Relaxed structures: amorphous SiO2/HfO2 with an oxide layer of 50% Al and 50% Sm

Each slab has the added oxide between SiO2 below and HfO2 above. Learned potentials melted, quenched and relaxed it. DFT then relaxed only its middle, for up to 12 steps.

A slab (Al4Hf24O108Si24Sm4), relaxed in r2SCAN:
164
Lattice="10.5 0 0 0 10.5 0 0 0 29" pbc="T T F"
O 7.792 6.409 5.327
O 9.318 0.576 5.441
O 5.131 6.697 5.436
O 4.4 3.028 5.518
O 6.5 4.325 5.48
O 0.735 9.336 5.465
O 9.634 3.344 5.611
O 1.735 3.892 5.703
O 2.828 7.731 5.724
O 7.236 1.981 5.766
O 10.344 5.91 5.819
Si 6.416 5.857 5.902
Si 8.843 1.992 6.101
Si 5.953 2.95 6.082
O 9.013 8.357 6.081
Si 0.259 4.372 6.222
Si 9.833 9.723 6.177
Si 9.035 6.769 6.283
Si 2.049 9.017 6.322
Si 3.193 3.701 6.431
O 2.794 10.474 6.43
Si 3.943 6.858 6.538
O 3.531 5.275 6.912
O 6.294 5.914 7.531
O 3.059 2.506 7.553
O 9.304 1.963 7.67
O 5.747 2.725 7.671
Si 2.815 0.906 7.782
O 0.318 4.396 7.849
O 4.352 7.884 7.774
O 1.593 8.544 7.805
O 9.842 10.011 7.777
O 8.743 6.346 7.856
Si 10.226 0.905 8.504
O 1.346 0.961 8.473
Si 7.461 5.685 8.633
O 3.918 0.04 8.668
O 7.516 4.09 8.95
Si 4.23 8.93 9.027
Si 0.264 5.327 9.128
O 1.421 6.396 9.122
Si 6.178 3.128 9.219
Si 1.549 8.018 9.313
O 7.08 6.685 9.819
O 5.574 8.945 9.918
O 9.8 0.594 10.027
O 6.26 1.796 10.04
O 5.188 4.183 10.034
O 2.972 8.438 9.954
O 0.231 8.532 10.007
O 8.178 8.994 10.304
O 9.971 5.009 10.401
Si 6.855 8.114 10.571
Si 9.639 9.575 10.624
Sm 4.988 0.893 11.671
Si 5.082 4.436 11.663
O 3.854 5.444 11.909
O 6.448 7.735 12.082
O 10.066 9.622 12.144
Al 10.111 5.532 12.178
O 6.466 5.081 12.33
O 1.286 5.926 12.313
O 8.705 6.553 12.29
O 6.813 10.432 12.339
O 5.079 3.024 12.463
Si 7.209 6.494 12.838
O 8.483 1.972 12.851
Si 2.748 6.031 13.01
O 9.679 4.219 13.188
O 3.062 7.597 13.326
O 3.502 0.639 13.404
Si 7.724 0.643 13.406
O 0.574 1.927 13.425
Si 9.719 2.718 13.683
Si 10.226 9.32 13.71
Al 1.945 1.108 14.096
O 10.261 7.8 14.152
O 1.189 9.902 14.228
O 8.885 10.206 14.204
O 2.904 5.054 14.313
Sm 6.646 3.596 14.369
O 6.95 6.418 14.429
O 6.781 1.221 14.613
Al 2.543 8.604 14.645
O 9.096 2.718 15.227
O 2.416 2.064 15.489
Sm 4.625 0.752 15.647
O 4.857 3.188 15.619
O 2.009 7.42 15.824
Hf 2.853 3.946 15.948
O 9.082 5.611 15.899
O 3.297 9.494 15.937
Hf 0.088 6.914 15.979
Al 7.428 6.15 16.118
Sm 8.336 0.345 16.407
O 6.773 4.564 16.433
O 0.938 4.677 16.423
O 9.475 8.622 16.573
O 6.36 9.813 16.61
Hf 9.715 3.823 16.961
O 0.063 2.101 17.567
O 7.332 2.093 17.605
O 7.219 7.12 17.585
O 4.324 7.223 17.609
O 4.427 1.737 17.671
Hf 5.631 3.421 17.713
Hf 2.53 8.271 17.74
O 3.75 4.509 17.779
O 0.678 7.199 17.9
Hf 5.75 8.666 18.126
O 8.858 4.721 18.521
Hf 9.916 8.607 18.512
O 3.887 9.596 18.517
O 1.087 9.768 18.613
O 8.922 10.397 18.612
Hf 0.517 1.153 19.229
O 5.955 4.825 19.168
Hf 4.189 6.024 19.256
Hf 4.215 0.83 19.401
Hf 7.542 1.193 19.438
Hf 7.628 5.999 19.35
O 6.142 10.201 19.395
O 2.673 7.283 19.619
O 2.355 1.775 19.749
O 5.766 2.232 19.826
O 5.811 7.326 19.811
O 9.007 7.473 19.834
O 9.322 2.079 19.934
O 0.572 0.866 21.497
O 4.069 0.867 21.497
O 7.57 0.868 21.498
O 0.572 6.118 21.489
O 4.072 6.119 21.489
O 7.574 6.119 21.49
O 0.572 3.393 21.687
O 4.069 3.393 21.684
O 7.571 3.395 21.686
O 0.571 8.645 21.686
O 4.077 8.646 21.686
O 7.575 8.647 21.683
Hf 2.32 2.276 21.979
Hf 5.819 2.279 21.976
Hf 9.32 2.278 21.978
Hf 2.324 7.53 21.969
Hf 5.825 7.53 21.97
Hf 9.322 7.53 21.972
Hf 0.573 4.866 23.074
Hf 4.071 4.866 23.072
Hf 7.572 4.867 23.074
Hf 0.572 10.113 23.08
Hf 4.074 10.114 23.079
Hf 7.574 10.114 23.08
O 2.321 6.159 23.442
O 5.822 6.161 23.444
O 9.325 6.159 23.446
O 2.32 0.906 23.455
O 5.817 0.911 23.452
O 9.324 0.909 23.452
O 2.322 3.716 23.504
O 5.82 3.721 23.498
O 9.321 3.719 23.501
O 2.325 8.964 23.499
O 5.827 8.967 23.501
O 9.32 8.965 23.504

A slab (Al4Hf24O108Si24Sm4), relaxed in r2SCAN:
164
Lattice="10.5 0 0 0 10.5 0 0 0 29" pbc="T T F"
O 3.676 7.601 5.277
O 3.082 10.198 5.411
O 5.307 5.463 5.493
O 2.122 2.226 5.574
O 2.661 4.949 5.568
O 0.123 4.007 5.769
O 5.762 9.239 5.784
Si 3.829 6.07 5.875
O 0.396 0.261 6.002
O 7.866 4.524 6.026
O 7.292 7.121 6.018
Si 4.127 9.036 5.956
Si 1.979 0.696 6.15
O 8.884 2.026 6.127
Si 1.704 3.715 6.131
O 8.358 9.813 6.081
Si 6.698 5.622 6.373
Si 7.172 8.71 6.45
Si 9.169 3.607 6.451
Si 9.377 0.523 6.579
O 3.804 6.419 7.457
O 4.008 9.13 7.573
O 2.336 0.606 7.745
O 1.901 3.538 7.733
O 6.119 5.39 7.925
O 9.402 3.874 8.037
O 7.287 8.563 8.084
O 9.405 0.626 8.206
O 8.967 6.445 8.32
Si 4.685 5.792 8.648
Si 3.455 10.267 8.569
Si 9.754 5.168 8.941
O 9.804 8.673 8.921
Si 2.075 4.43 9.044
O 0.86 5.498 8.994
Si 8.414 7.812 8.995
O 4.608 0.813 9.091
O 3.677 4.615 9.104
Si 9.72 10.178 9.467
O 2.778 9.643 9.897
O 4.774 6.649 10.024
O 0.442 0.096 10.388
O 8.416 10.118 10.412
Si 5.176 1.31 10.508
O 1.849 3.737 10.497
O 9.205 5.034 10.478
O 8.074 7.41 10.53
O 6.756 1.501 10.716
O 4.526 2.763 10.754
Si 1.907 10.419 11.043
O 2.385 1.429 11.284
Si 3.003 2.864 11.253
Si 7.745 0.516 11.534
Si 8.892 6.327 11.475
O 4.714 0.218 11.604
Si 4.292 6.793 11.613
O 2.726 6.781 12.022
O 10.376 6.778 11.996
O 5.109 8.129 12.043
O 8.841 1.235 12.427
O 4.936 5.553 12.5
O 1.972 9.774 12.494
Si 5.347 9.601 12.583
O 6.956 10.024 12.606
O 3.106 3.641 12.651
O 8.03 6.078 12.819
Sm 1.131 4.98 12.915
O 10.277 3.382 13.034
Si 4.141 4.604 13.531
Sm 1.073 8.098 13.483
Si 9.135 2.428 13.556
O 7.675 3.201 13.663
O 9.444 8.552 14.14
O 4.779 9.797 14.05
O 5.143 3.667 14.386
O 3.027 5.152 14.555
Hf 8.519 6.884 14.576
O 0.086 6.076 14.804
O 9.396 1.595 14.887
O 2.732 1.932 14.899
Si 6.627 3.135 14.889
Sm 8.161 10.314 14.881
Hf 3.264 0.132 15.007
O 6.401 1.602 15.369
O 6.995 7.888 15.408
O 1.738 9.411 15.374
O 7.038 4.094 16.083
Sm 3.288 3.443 16.337
O 8.579 6.2 16.538
O 4.173 0.225 16.747
Hf 0.064 5.658 16.832
O 9.732 9.966 16.804
Al 0.851 9.341 16.871
O 6.98 10.076 16.856
Al 6.104 1.186 17.117
Al 6.648 8.351 17.072
O 1.887 4.942 17.251
Al 7.241 5.263 17.3
O 0.888 7.64 17.331
O 9.847 3.872 17.411
O 5.061 2.668 17.583
O 7.829 1.659 17.835
O 5.71 5.869 17.897
O 5.15 8.35 18.056
O 1.879 2.522 18.205
O 8.024 8.239 18.289
Hf 8.575 10.304 18.322
O 1.74 9.917 18.351
Hf 3.996 10.002 18.637
O 5.728 0.532 18.883
Hf 8.817 3.075 18.888
O 8.1 5.088 18.851
O 0.192 5.993 19.137
Hf 1.701 4.442 19.219
O 9.878 0.974 19.266
Hf 1.465 7.693 19.285
O 2.889 6.16 19.39
Hf 4.908 6.823 19.405
Hf 5.027 2.356 19.545
Hf 1.36 1.303 19.601
Hf 8.615 6.865 19.697
O 3.377 0.963 19.851
O 3.37 8.496 19.92
O 6.837 3.091 19.974
O 0.093 3.283 20
O 3.406 3.581 20
O 10.171 8.395 19.967
O 6.728 7.241 20.203
O 1.556 4.864 21.595
O 5.059 4.866 21.597
O 8.548 4.865 21.599
O 1.554 10.112 21.591
O 5.054 10.115 21.585
O 8.545 10.114 21.588
O 1.559 2.335 21.784
O 5.056 2.338 21.789
O 8.554 2.338 21.787
O 1.558 7.585 21.787
O 5.06 7.584 21.79
O 8.556 7.584 21.787
Hf 3.308 3.451 22.078
Hf 6.805 3.454 22.081
Hf 10.307 3.451 22.076
Hf 3.309 8.698 22.071
Hf 6.807 8.7 22.071
Hf 10.306 8.699 22.072
Hf 1.557 0.862 23.174
Hf 5.055 0.86 23.174
Hf 8.553 0.864 23.173
Hf 1.558 6.114 23.179
Hf 5.059 6.113 23.184
Hf 8.556 6.115 23.183
O 3.309 10.065 23.544
O 6.802 10.067 23.545
O 10.299 10.067 23.544
O 3.304 2.007 23.603
O 6.805 2.009 23.603
O 10.308 2.008 23.596
O 3.307 4.817 23.553
O 6.804 4.818 23.561
O 10.308 4.817 23.551
O 3.308 7.259 23.601
O 6.81 7.262 23.605
O 10.307 7.26 23.601

A slab (Al4Hf24O108Si24Sm4), relaxed in r2SCAN:
164
Lattice="10.5 0 0 0 10.5 0 0 0 29" pbc="T T F"
O 2.317 4.683 5.189
O 4.77 3.497 5.383
O 10.159 4.002 5.352
O 4.715 6.122 5.46
O 7.372 3.883 5.742
Si 3.841 4.795 5.782
O 1.594 2.268 5.963
Si 1.159 3.825 5.978
O 6.919 7.622 5.994
O 6.469 1.469 6.215
O 2.811 0.039 6.336
Si 6.066 3.047 6.266
Si 8.874 3.632 6.303
O 8.157 9.908 6.336
Si 5.41 7.195 6.47
O 4.389 8.449 6.538
O 8.982 2.022 6.597
O 9.612 7.793 6.75
Si 7.846 0.887 6.893
Si 8.081 8.376 6.878
Si 2.26 1.358 7.112
Si 3.17 9.232 7.229
O 3.602 4.779 7.381
O 1.856 8.238 7.396
O 1.033 4.197 7.565
O 8.996 4.578 7.626
O 5.712 3.369 7.838
O 3.384 2.216 7.924
Si 0.318 7.854 7.871
O 5.585 6.609 7.985
O 1.217 0.791 8.215
Si 4.162 3.597 8.323
O 7.567 8.204 8.437
O 7.768 0.681 8.478
Si 10.361 4.846 8.479
O 0.245 6.421 8.645
O 3.718 9.927 8.605
O 10.392 9.069 8.847
Si 6.581 7.114 9.156
Si 0.38 0.083 9.373
O 3.922 3.992 9.829
O 7.54 5.984 9.8
O 10.073 1.391 9.909
O 10.18 4.04 9.86
Si 7.459 0.313 10.028
O 5.969 10.141 9.989
Si 4.385 10.241 10.052
O 5.587 7.56 10.383
O 4.151 1.225 10.746
O 1.118 10.097 10.738
O 7.418 1.735 10.808
Si 0.065 2.707 10.765
O 8.449 9.822 10.787
O 3.577 9.3 11.123
O 1.571 3.001 11.175
Si 4.395 4.12 11.337
Si 8.05 5.793 11.343
O 5.874 3.613 11.498
O 8.27 4.227 11.604
O 4.254 5.658 11.739
O 9.407 6.548 11.671
Si 7.293 2.967 11.798
Si 5.335 6.886 11.85
Si 2.211 9.722 11.885
Sm 9.806 8.617 12.008
Si 3.897 1.532 12.319
O 9.971 2.451 12.299
O 6.814 6.347 12.293
O 3.64 3.167 12.443
O 2.531 0.64 12.728
O 1.459 8.691 12.802
O 4.717 7.741 13.051
O 7.485 2.535 13.349
Sm 1.454 3.826 13.282
O 4.867 1.111 13.515
Al 9.175 2.287 13.867
O 8.771 8.669 14.076
O 2.829 5.6 14.526
O 8.814 0.743 14.714
O 10.352 3.199 14.772
Hf 4.006 7.306 14.84
O 2.535 2.772 15.016
Sm 3.063 0.588 15.138
Al 7.493 7.836 15.12
Sm 6.471 1.538 15.239
O 7.713 6.158 15.219
Si 9.187 9.765 15.283
O 5.795 8.236 15.444
O 2.866 8.786 15.426
O 5.222 3.423 15.518
O 0.205 9.728 15.771
O 8.046 3.223 15.929
Hf 3.31 4.313 15.999
Hf 6.723 4.688 16.032
O 4.926 0.189 16.104
O 4.845 5.917 16.208
O 8.028 9.157 16.295
Al 1.58 9.068 16.665
Hf 9.964 3.577 16.809
O 1.261 4.539 16.98
O 1.382 7.461 17.175
Hf 5.898 9.358 17.241
O 2.255 0.033 17.481
O 6.94 0.559 17.672
O 9.33 5.173 17.862
O 3.751 4.407 17.966
O 6.666 4.518 18.008
O 6.652 7.566 18.117
Hf 0.634 6.158 18.293
Hf 5.179 6.1 18.392
O 9.443 2.719 18.475
O 3.901 7.581 18.474
O 4.801 10.024 18.895
O 9.881 7.541 19.012
Hf 3.002 0.464 19.33
Hf 8.162 4.018 19.363
Hf 6.371 0.731 19.518
O 4.65 1.924 19.478
Hf 8.088 7.675 19.593
Hf 3.74 3.651 19.769
O 1.857 6.134 19.93
Al 2.918 7.615 19.899
O 2.163 2.309 19.963
O 7.137 2.488 20.094
O 4.682 5.441 20.117
O 7.474 5.849 20.096
O 2.194 9.247 20.058
O 7.217 9.438 20.089
O 3.217 0.593 21.71
O 8.469 0.586 21.718
O 3.215 4.094 21.714
O 8.466 4.091 21.717
O 3.211 7.601 21.712
O 8.463 7.59 21.716
O 0.692 0.593 21.905
O 5.943 0.592 21.91
O 0.69 4.094 21.906
O 5.943 4.093 21.911
O 0.687 7.595 21.905
O 5.938 7.593 21.908
Hf 1.808 2.344 22.195
Hf 7.058 2.342 22.203
Hf 1.804 5.846 22.196
Hf 7.055 5.844 22.202
Hf 1.807 9.344 22.194
Hf 7.056 9.342 22.201
Hf 4.471 0.591 23.295
Hf 9.726 0.59 23.297
Hf 4.471 4.092 23.298
Hf 9.723 4.091 23.299
Hf 4.468 7.594 23.296
Hf 9.721 7.592 23.298
O 0.372 2.341 23.718
O 3.179 2.345 23.667
O 5.619 2.342 23.724
O 8.432 2.344 23.673
O 0.369 5.843 23.721
O 3.175 5.848 23.667
O 5.616 5.843 23.724
O 8.429 5.844 23.672
O 0.371 9.343 23.721
O 3.178 9.349 23.668
O 5.619 9.34 23.723
O 8.429 9.341 23.674

A slab (Al4Hf24O108Si24Sm4), relaxed in r2SCAN:
164
Lattice="10.5 0 0 0 10.5 0 0 0 29" pbc="T T F"
O 1.498 8.148 5.279
O 4.139 8.991 5.408
O 9.318 9.075 5.38
O 6.758 9.815 5.648
O 3.448 6.298 5.698
Si 2.994 7.885 5.881
Si 0.307 8.926 6.07
O 0.81 10.486 6.173
Si 5.265 9.789 6.334
Si 8.231 9.89 6.306
O 5.073 0.924 6.509
O 8.931 0.849 6.698
O 4.364 3.748 6.739
O 0.397 2.699 6.951
Si 3.603 5.219 6.959
Si 0.012 1.104 7.061
Si 4.455 2.186 7.346
O 2.082 4.79 7.39
O 2.952 1.601 7.544
O 2.825 8.132 7.489
O 10.45 8.149 7.488
O 5.263 8.869 7.712
O 8.076 9.159 7.74
Si 1.056 3.74 8.059
O 4.382 6.175 8.067
O 8.307 6.559 8.159
Si 4.171 7.804 8.348
Si 9.045 8.014 8.317
O 0.596 0.721 8.559
O 5.297 2.321 8.745
Si 2.056 1.378 8.877
O 6.665 4.502 8.86
O 10.365 4.466 8.866
O 1.834 2.93 9.269
Si 7.541 5.755 9.36
Si 6.047 3.302 9.735
O 3.858 8.411 9.79
O 9.292 8.485 9.841
O 2.832 0.445 10
O 6.516 6.745 10.134
O 1.298 8.905 10.325
O 7.223 2.517 10.527
Si 10.001 4.47 10.498
O 8.511 5.098 10.462
Si 2.812 9.39 10.548
O 4.951 3.771 10.86
Si 10.309 9.142 10.919
O 10.204 2.942 11
O 10.118 0.213 11.335
O 0.154 5.483 11.597
O 4.262 6.553 11.59
Si 5.889 6.723 11.63
O 6.833 0.301 11.876
Si 7.257 1.811 11.984
Si 10.162 1.701 12.071
O 3.243 9.042 12.104
O 10.135 8.147 12.181
Si 5.298 4.076 12.41
O 6.325 5.341 12.438
O 6.248 8.052 12.369
Si 3.364 7.453 12.598
O 8.677 1.938 12.739
Si 0.294 6.734 12.652
O 1.894 6.877 12.656
O 6.234 2.765 12.929
Al 6.388 9.611 13.025
O 0.791 1.79 13.184
O 4.177 4.059 13.552
O 5.152 10.349 13.967
O 3.972 7.311 14.095
O 10.293 6.605 14.175
O 7.543 9.167 14.332
Sm 4.637 1.883 14.635
Al 1.126 1.298 14.841
O 2.725 0.602 14.895
O 6.932 6.325 15.051
Sm 7.517 4.105 15.218
Sm 3.769 9.222 15.298
O 10.124 0.58 15.404
O 7.079 1.563 15.429
Si 7.276 7.846 15.37
O 9.574 3.966 15.462
O 1.753 5.415 15.525
Sm 3.993 5.43 15.526
Al 0.731 6.877 15.621
Hf 8.305 0.093 15.712
Al 0.665 4.103 15.949
O 1.655 2.651 15.973
O 5.337 3.561 15.996
O 1.855 8.172 15.969
O 8.707 8.122 16.128
O 5.939 8.432 16.203
O 0.271 6.87 17.476
O 3.932 1.677 17.649
O 3.844 6.832 17.606
O 0.747 4.311 17.713
O 7.035 4.605 17.652
O 3.766 9.404 17.748
O 7.964 10.042 17.675
O 3.73 4.2 17.814
O 0.364 9.412 17.946
Hf 2.164 2.787 18.038
Hf 5.65 3.027 17.995
Hf 2.018 8.145 18.024
Hf 9.155 8.134 18.117
O 0.028 1.937 18.215
O 7.719 2.179 18.219
O 7.282 7.325 18.195
Hf 5.422 8.036 18.154
Si 9.158 2.502 18.899
Hf 3.902 0.293 19.257
Hf 0.388 5.442 19.271
Hf 7.261 5.616 19.322
Hf 0.378 0.21 19.439
Hf 7.378 0.334 19.415
O 2.141 1.316 19.45
O 5.642 1.388 19.404
Hf 3.755 5.465 19.361
O 2.032 6.632 19.445
O 9.18 6.503 19.481
O 5.436 6.602 19.635
O 9.189 3.944 19.663
O 5.663 9.389 19.683
O 2.109 4.037 19.826
O 5.563 4.082 19.764
O 2.134 9.334 19.793
O 9.085 9.31 19.851
O 9.106 1.334 20.058
O 0.365 5.193 21.462
O 3.864 5.189 21.465
O 7.346 5.191 21.467
O 0.363 10.443 21.468
O 3.848 10.436 21.462
O 7.368 10.438 21.467
O 3.857 2.659 21.649
O 0.358 2.67 21.665
O 7.353 2.665 21.655
O 0.363 7.916 21.654
O 3.861 7.912 21.657
O 7.365 7.916 21.664
Hf 2.111 3.783 21.946
Hf 5.603 3.785 21.95
Hf 9.105 3.78 21.948
Hf 2.112 9.033 21.948
Hf 5.611 9.027 21.946
Hf 9.115 9.034 21.954
Hf 3.855 1.196 23.043
Hf 7.356 1.199 23.045
Hf 0.363 6.449 23.045
Hf 3.86 6.445 23.049
Hf 0.359 1.197 23.051
Hf 7.359 6.445 23.051
O 2.112 5.155 23.417
O 5.605 5.153 23.428
O 9.108 5.155 23.414
O 2.107 10.405 23.423
O 5.606 10.405 23.41
O 9.113 10.407 23.425
O 2.112 2.347 23.474
O 5.603 2.345 23.474
O 9.101 2.346 23.473
O 2.11 7.597 23.475
O 5.61 7.595 23.476
O 9.115 7.595 23.477

A slab (Al4Hf24O108Si24Sm4), relaxed in r2SCAN:
164
Lattice="10.5 0 0 0 10.5 0 0 0 29" pbc="T T F"
O 9.98 6.447 5.18
O 8.835 9.25 5.2
O 1.002 4.284 5.526
O 8.344 1.584 5.607
Si 9.176 7.733 5.818
O 3.7 4.014 5.943
O 8.813 4.104 5.921
O 4.013 0.08 5.981
O 2.123 1.965 6.047
Si 10.143 5.045 6.02
O 7.734 7.048 6.01
O 5.351 8.254 5.974
Si 8.335 0.041 6.129
O 6.27 3.27 6.192
Si 7.845 2.907 6.442
Si 2.203 3.553 6.352
O 1.362 9.98 6.405
O 6.756 10.362 6.469
Si 2.582 0.539 6.634
O 5.545 5.747 6.562
Si 5.262 9.753 6.598
Si 6.294 7.138 6.691
Si 5.084 4.227 6.76
O 10.095 8.07 7.115
O 9.394 0.018 7.384
Si 0.196 9.522 7.47
O 10.331 5.324 7.622
O 1.98 3.914 7.94
O 7.871 2.614 8.057
O 2.798 0.661 8.233
O 6.611 7.559 8.239
O 4.989 9.603 8.185
O 4.756 4.007 8.329
Si 0.583 4.335 8.669
O 10.26 2.956 8.842
O 0.914 9.46 8.919
Si 6.08 8.805 9.136
Si 8.803 2.564 9.371
O 7.348 9.729 9.52
Si 2.091 10.477 9.537
Si 5.016 4.052 9.919
O 0.73 5.187 10.011
O 9.005 1.137 10.119
O 8.467 6.314 10.248
O 5.611 2.578 10.292
Sm 10.36 7.209 10.273
O 2.862 9.267 10.319
O 6.166 5.094 10.389
O 1.52 1.081 10.482
O 8.345 3.632 10.479
O 5.325 8.413 10.512
O 3.614 4.444 10.639
Si 8.127 10.422 10.775
Si 7.71 5.082 10.902
O 4.574 0.425 11.142
Si 4.209 9.356 11.214
Si 5.667 1.532 11.515
O 9.024 9.291 11.498
O 7.061 0.718 11.725
Sm 0.711 2.059 12.193
Si 3.112 4.792 12.163
O 2.304 6.238 12.26
O 7.874 5.099 12.533
O 10.344 7.314 12.555
O 3.989 8.95 12.744
O 2.291 3.581 12.823
O 5.328 2.364 12.859
O 4.586 4.985 12.935
Al 9.877 9.12 13.137
O 10.265 0.353 13.195
Si 1.27 6.96 13.318
O 9.15 2.91 13.48
O 1.541 8.596 13.495
O 2.536 0.615 13.55
Si 5.23 3.745 13.712
Si 8.298 4.222 13.838
Si 2.873 9.549 13.787
O 6.744 3.843 14.432
O 1.198 6.109 14.662
O 9.235 9.031 14.793
Sm 9.551 1.212 15.139
O 4.406 3.477 15.06
O 8.987 5.012 15.086
Sm 2.618 1.994 15.34
O 3.365 9.165 15.265
O 0.669 3.21 15.491
O 0.966 0.584 16.139
Hf 0.223 4.97 16.054
O 7.561 1.466 16.18
O 4.582 1.215 16.281
Hf 5.935 2.652 16.26
Al 9.665 8.496 16.39
O 0.805 8.049 16.618
Al 2.421 8.594 16.568
O 5.59 4.263 17.52
O 8.967 7.309 17.6
O 9.434 9.856 17.572
O 3.204 7.455 17.679
O 2.627 9.885 17.842
O 2.611 1.913 17.912
O 6.1 9.916 17.907
O 9.582 1.861 17.961
O 10.238 4.618 17.983
O 2.658 4.713 17.971
Hf 0.867 0.754 18.093
O 6.179 6.904 18.13
Hf 4.364 0.59 18.247
Hf 7.814 0.648 18.214
O 6.108 1.902 18.183
Hf 4.322 5.848 18.255
Al 7.806 6.276 18.452
O 7.8 4.611 19.096
Hf 9.545 3.354 19.31
Hf 2.742 3.331 19.372
Hf 2.572 8.481 19.443
Hf 9.658 8.516 19.377
Hf 6.094 8.563 19.416
Hf 6.121 3.456 19.453
O 0.764 9.839 19.537
O 4.338 9.679 19.716
O 7.918 9.718 19.661
O 4.315 2.002 19.85
O 0.876 2.384 19.791
O 4.449 4.561 19.833
O 7.875 2.091 19.868
O 4.29 7.19 19.917
O 7.96 7.223 19.946
O 0.858 7.33 19.885
O 2.612 3.218 21.541
O 6.116 3.222 21.543
O 9.613 3.219 21.537
O 2.627 8.472 21.548
O 9.618 8.469 21.55
O 6.122 8.473 21.553
O 2.618 0.696 21.738
O 6.118 0.699 21.744
O 9.618 0.695 21.732
O 2.618 5.948 21.735
O 6.118 5.949 21.742
O 9.618 5.948 21.736
Hf 0.867 1.813 22.022
Hf 4.367 1.814 22.029
Hf 7.869 1.814 22.025
Hf 0.869 7.064 22.03
Hf 4.37 7.065 22.035
Hf 7.87 7.067 22.035
Hf 2.614 4.478 23.122
Hf 6.116 4.479 23.127
Hf 9.616 4.477 23.12
Hf 2.619 9.73 23.129
Hf 6.12 9.731 23.134
Hf 9.62 9.732 23.128
O 0.865 3.188 23.491
O 4.365 3.188 23.496
O 7.867 3.19 23.494
O 0.872 8.439 23.499
O 4.37 8.441 23.504
O 7.87 8.441 23.507
O 0.866 0.381 23.553
O 4.366 0.381 23.558
O 7.873 0.382 23.555
O 0.867 5.628 23.551
O 4.364 5.628 23.558
O 7.869 5.629 23.555

A slab (Al4Hf24O108Si24Sm4), relaxed in r2SCAN:
164
Lattice="10.5 0 0 0 10.5 0 0 0 29" pbc="T T F"
O 6.786 10.088 5.312
O 1.712 0.873 5.441
O 9.535 0.22 5.518
O 4.285 0.281 5.506
O 4.627 8.132 5.572
O 4.343 5.45 5.819
O 7.779 2.079 5.872
O 3.583 2.873 5.864
O 2.183 6.984 5.887
Si 5.308 9.598 5.923
Si 8.001 0.454 6.05
Si 3.167 1.306 6.073
O 9.868 6.897 6.197
Si 0.483 0.132 6.252
Si 3.774 6.914 6.283
O 8.024 4.979 6.463
O 0.832 9.074 6.526
Si 4.42 4.039 6.647
Si 0.841 7.464 6.675
Si 7.532 3.424 6.796
O 5.934 3.531 6.854
Si 8.569 6.41 7.086
O 7.524 7.674 7.328
O 5.565 9.463 7.52
O 7.997 10.326 7.58
O 0.487 0.898 7.699
O 3.092 1.121 7.678
O 3.866 6.94 7.928
O 8.294 2.97 8.147
Si 7.041 9.083 8.082
O 3.903 4.361 8.161
O 1.005 6.893 8.199
Si 1.804 0.98 8.644
O 9.058 6.115 8.596
O 0.229 4.371 8.915
Si 9.097 4.321 9.035
Si 3.947 5.738 9.034
Si 0.978 5.794 9.371
O 1.766 10.213 9.622
O 1.591 2.232 9.706
O 7.077 9.074 9.653
O 2.541 5.659 9.803
O 5.187 5.881 10.087
O 8.556 3.942 10.524
O 6.395 2.485 10.728
O 0.296 6.189 10.796
O 3.81 2.504 11.013
Si 6.243 9.362 10.989
O 5.297 0.181 11.055
Sm 0.282 0.058 11.209
Si 2.193 2.64 11.168
O 5.051 8.255 11.153
Si 7.857 2.731 11.414
Si 5.165 1.777 11.517
Si 5.278 6.663 11.527
O 8.873 1.434 11.569
O 1.616 4.053 11.681
Si 0.729 5.353 12.132
O 7.471 9.161 12.062
O 1.64 1.591 12.273
O 4.071 6.181 12.426
O 6.695 6.675 12.366
O 1.435 9.25 12.568
O 9.869 4.909 12.877
O 7.466 2.767 12.99
O 5.072 1.571 13.117
O 1.604 6.245 13.123
Si 7.053 8.048 13.232
Sm 3.736 9.785 13.191
Al 8.655 1.331 13.511
O 10.118 0.247 13.639
Si 3.096 6.331 13.732
O 5.686 8.746 13.742
Si 0.804 9.66 14.037
O 9.568 2.655 14.269
Al 6.215 2.138 14.425
Si 9.762 4.292 14.394
O 3.254 7.814 14.373
O 7.322 0.701 14.536
Hf 1.157 2.209 14.521
O 2.059 0.128 14.56
O 7.897 8.118 14.601
O 3.531 5.229 14.776
O 3.082 2.531 14.87
O 6.16 3.827 14.959
O 0.765 4.184 14.988
O 0.406 8.484 14.964
O 8.717 5.175 15.23
O 4.425 9.992 15.468
Hf 6.475 9.444 15.612
Hf 4.37 3.916 15.959
O 5.18 1.842 16.117
Al 7.252 4.725 16.236
Hf 3.164 0.996 16.337
Sm 9.747 7.265 16.337
O 1.079 1.619 16.384
Hf 3.53 8.181 16.435
O 5.609 7.924 16.627
O 5.606 5.285 16.848
O 2.306 6.692 16.879
O 7.829 3.301 17.091
O 2.327 9.666 17.098
O 6.776 10.48 17.321
O 3.055 3.058 17.474
O 7.835 6.205 17.473
O 9.008 8.913 17.612
Al 5.677 1.285 17.883
O 4.106 0.594 18.234
O 0.057 6.461 18.349
Sm 0.467 2.638 18.352
Hf 5.752 6.678 18.372
O 5.509 2.954 18.509
O 3.927 7.966 18.543
O 9.138 1.332 18.794
Hf 2.163 6.466 18.829
Hf 8.104 10.048 18.866
Hf 7.686 2.971 18.983
O 4.128 5.426 18.973
Hf 2.72 9.858 19.085
O 9.401 4.153 19.166
Hf 8.82 6.009 19.204
Hf 3.75 3.539 19.259
O 1.659 1.06 19.504
O 6.696 1.104 19.52
O 1.761 4.494 19.49
O 6.935 8.049 19.467
O 6.907 4.922 19.554
O 1.548 8.266 19.59
O 2.872 2.922 21.172
O 8.123 2.918 21.168
O 2.873 6.421 21.171
O 8.121 6.417 21.169
O 2.872 9.919 21.171
O 8.121 9.916 21.169
O 0.344 2.918 21.367
O 5.594 2.917 21.366
O 0.344 6.42 21.366
O 5.593 6.417 21.364
O 0.344 9.92 21.366
O 5.593 9.918 21.364
Hf 1.456 1.169 21.655
Hf 6.706 1.168 21.651
Hf 1.457 4.671 21.655
Hf 6.707 4.668 21.651
Hf 1.458 8.17 21.654
Hf 6.706 8.168 21.651
Hf 4.121 2.918 22.756
Hf 9.369 2.917 22.755
Hf 4.12 6.417 22.755
Hf 9.369 6.417 22.754
Hf 4.12 9.917 22.756
Hf 9.37 9.917 22.755
O 2.823 1.171 23.129
O 8.072 1.17 23.126
O 2.823 4.674 23.131
O 8.073 4.669 23.127
O 2.823 8.171 23.13
O 8.072 8.168 23.126
O 0.015 1.167 23.179
O 5.265 1.167 23.177
O 0.013 4.668 23.177
O 5.265 4.667 23.177
O 0.015 8.168 23.178
O 5.266 8.167 23.174
